Relaxed surfaces of RhCdSn (Amm2)

Miller indices refer to the conventional cell with roughly a = 4.5 Å, b = 6.0 Å, c = 9.1 Å. A slab's termination, or an adsorbate's site, needn't be the most stable one. Unless it was free, the lattice is the bulk crystal's, which may come from another functional.

A (001) slab (4 Cd, 4 Rh and 4 Sn atoms), relaxed in r2SCAN with the first 6 atoms held:
12
Lattice="4.5399 0 0 0 6.0504 0 0 0 23.3856" pbc="T T F"
Sn 0 0 6.114
Sn 2.27 3.025 7.754
Rh 0 1.624 8.162
Rh 0 4.426 8.162
Cd 2.27 0 8.353
Cd 0 0 10.382
Sn 0 3.025 10.529
Rh 0 1.45 12.658
Cd 2.27 3.025 12.719
Rh 0 4.6 12.658
Sn 2.27 0 13.009
Cd 0 3.025 14.872

A (001) slab with H added as an adsorbate (8 Cd, 1 H, 8 Rh and 8 Sn atoms), relaxed in r2SCAN with the first 12 atoms held:
25
Lattice="4.5399 6.0504 0 -4.5399 6.0504 0 0 0 23.3856" pbc="T T F"
Cd 0 3.025 6.024
Cd 0 9.076 6.024
Sn -2.27 6.05 7.885
Sn 2.27 6.05 7.885
Rh 0 1.454 8.239
Cd -2.27 3.025 8.182
Cd 2.27 3.025 8.182
Rh 0 4.596 8.239
Rh 0 7.505 8.239
Rh 0 10.646 8.239
Sn 0 3.025 10.382
Sn 0 9.076 10.382
Cd 0.123 6.05 10.521
Cd 4.417 6.05 10.521
Cd -2.27 6.05 12.354
Rh 0.001 1.632 12.706
Rh -0.001 4.418 12.706
Cd 2.27 6.05 12.694
Rh -0.001 7.682 12.706
Rh 0.001 10.469 12.706
Sn -2.27 3.05 13.131
Sn -2.27 9.051 13.131
Sn -4.241 6.05 14.809
Sn -0.299 6.05 14.809
H -2.27 6.05 15.052

A (001) slab with H added as an adsorbate (8 Cd, 1 H, 8 Rh and 8 Sn atoms), relaxed in r2SCAN with the first 12 atoms held:
25
Lattice="4.5399 6.0504 0 -4.5399 6.0504 0 0 0 23.3856" pbc="T T F"
Cd 0 3.025 6.024
Cd 0 9.076 6.024
Sn -2.27 6.05 7.885
Sn 2.27 6.05 7.885
Rh 0 1.454 8.239
Cd -2.27 3.025 8.182
Cd 2.27 3.025 8.182
Rh 0 4.596 8.239
Rh 0 7.505 8.239
Rh 0 10.646 8.239
Sn 0 3.025 10.382
Sn 0 9.076 10.382
Cd -4.254 6.028 10.526
Cd -0.254 6.044 10.507
Cd 2.303 6.02 12.136
Rh 0.022 1.606 12.679
Rh 0.031 4.414 12.676
Rh 0.039 7.649 12.666
Rh 0.007 10.479 12.786
Cd -2.241 6.035 12.911
Sn 2.298 9.023 13.055
Sn -2.259 9.065 13.066
H 0.035 10.385 14.437
Sn 0.669 6.036 14.692
Sn 3.883 6.248 14.815

A (001) slab (8 Cd, 8 Rh and 8 Sn atoms), relaxed in r2SCAN with the first 12 atoms held:
24
Lattice="4.5399 6.0504 0 -4.5399 6.0504 0 0 0 23.3856" pbc="T T F"
Cd 0 3.025 6.024
Cd 0 9.076 6.024
Sn -2.27 6.05 7.885
Sn 2.27 6.05 7.885
Rh 0 1.454 8.239
Cd -2.27 3.025 8.182
Cd 2.27 3.025 8.182
Rh 0 4.596 8.239
Rh 0 7.505 8.239
Rh 0 10.646 8.239
Sn 0 3.025 10.382
Sn 0 9.076 10.382
Cd 0.319 6.05 10.517
Cd 4.221 6.05 10.517
Cd -2.27 6.05 12.052
Rh 0.019 1.618 12.694
Rh -0.019 4.433 12.694
Rh -0.019 7.668 12.694
Rh 0.019 10.483 12.694
Cd 2.27 6.05 12.915
Sn -2.27 3.05 13.118
Sn -2.27 9.051 13.118
Sn -3.874 6.05 14.688
Sn -0.666 6.05 14.688

A (001) slab with S added as an adsorbate (8 Cd, 8 Rh, 1 S and 8 Sn atoms), relaxed in r2SCAN with the first 12 atoms held:
25
Lattice="4.5399 6.0504 0 -4.5399 6.0504 0 0 0 23.3856" pbc="T T F"
Sn 0 0 6.114
Sn 0 6.05 6.114
Sn -2.27 3.025 7.754
Sn 2.27 3.025 7.754
Rh 0 1.624 8.162
Rh 0 4.426 8.162
Rh 0 7.674 8.162
Rh 0 10.477 8.162
Cd -2.27 6.05 8.353
Cd 2.27 6.05 8.353
Cd 0 0 10.382
Cd 0 6.05 10.382
Sn 0.304 3.025 10.556
Sn -0.304 9.075 10.556
Cd -2.27 3.025 12.288
Rh 0.031 1.45 12.646
Rh 0.032 4.599 12.645
Rh -0.031 7.501 12.646
Rh -0.032 10.65 12.645
Sn -2.27 6.027 13.006
Sn 2.27 6.073 13.006
Cd 2.27 3.025 13.255
Cd -0.593 3.025 14.824
Cd 0.593 9.075 14.824
S -2.27 3.037 16.539
